Relaxed surfaces of Zn3P2 (P42/nmc)

Miller indices refer to the conventional cell with roughly a = 8.1 Å, c = 11.4 Å. A slab's termination, or an adsorbate's site, needn't be the most stable one. Unless it was free, the lattice is the bulk crystal's, which may come from another functional.

A (101) slab with CO added as an adsorbate (COP32Zn48), relaxed in r2SCAN with the first 55 atoms held:
82
Lattice="8.0305 0 0 0 13.8914 0 0 0 25.7338" pbc="T T F"
Zn 0 2.223 6.033
Zn 1.934 12.67 6.29
Zn 6.096 12.67 6.29
Zn 1.964 5.862 6.446
Zn 6.066 5.862 6.446
Zn 4.015 9.168 6.39
P 0 13.878 6.423
Zn 0 9.301 6.466
P 1.912 3.471 6.615
P 6.118 3.471 6.615
P 4.015 6.861 6.583
P 0 6.987 6.649
P 2.059 10.39 6.603
P 5.971 10.39 6.603
P 4.015 13.844 6.584
Zn 4.015 4.241 7.583
Zn 2.556 1.488 7.747
Zn 5.474 1.488 7.747
Zn 0 4.167 7.905
Zn 4.015 11.837 7.858
Zn 0 13.742 8.809
Zn 4.015 7.262 8.899
Zn 0 7.279 8.993
Zn 1.74 10.265 8.967
Zn 6.29 10.265 8.967
P 0 11.625 9.842
P 4.015 4.576 9.923
P 1.955 1.096 9.989
P 6.075 1.096 9.989
P 2.049 8.094 9.979
P 5.981 8.094 9.979
P 4.015 11.472 10.114
P 0 4.689 10.152
Zn 0 2.349 10.533
Zn 4.015 2.283 10.527
Zn 2.068 5.649 10.586
Zn 5.962 5.649 10.586
Zn 2.237 12.798 10.878
Zn 5.794 12.798 10.878
Zn 4.015 9.357 11.06
Zn 0 11.445 12.173
Zn 1.779 8.004 12.356
Zn 6.252 8.004 12.356
Zn 1.947 1.262 12.648
Zn 6.083 1.262 12.648
Zn 0 4.627 12.706
Zn 4.015 4.561 12.701
P 4.015 2.221 13.082
P 0 9.329 13.12
P 2.06 5.814 13.245
P 5.97 5.814 13.245
P 0 2.334 13.311
P 1.966 12.708 13.255
P 6.065 12.708 13.255
P 4.015 9.176 13.392
Zn 4.015 13.539 14.243
Zn 2.29 10.548 14.272
Zn 5.741 10.548 14.272
Zn 0 13.531 14.332
Zn 4.015 7.058 14.431
Zn 4.015 2.845 15.303
Zn 0 8.954 15.369
Zn 1.472 5.445 15.492
Zn 6.559 5.445 15.492
Zn 0.001 2.671 15.654
P 0 0.037 16.649
P 2.113 3.449 16.585
P 5.918 3.449 16.584
P 0 6.962 16.648
P 1.964 10.406 16.632
P 6.066 10.406 16.632
P 4.015 13.819 16.588
Zn 2.047 1.054 16.767
Zn 5.984 1.054 16.767
P 4.015 6.877 16.809
Zn 4.015 11.512 16.783
Zn 0 11.617 16.844
Zn 2.101 8.126 16.942
Zn 5.93 8.127 16.942
Zn 4.015 4.671 17.459
C 4.027 4.029 19.455
O 4.035 3.369 20.369
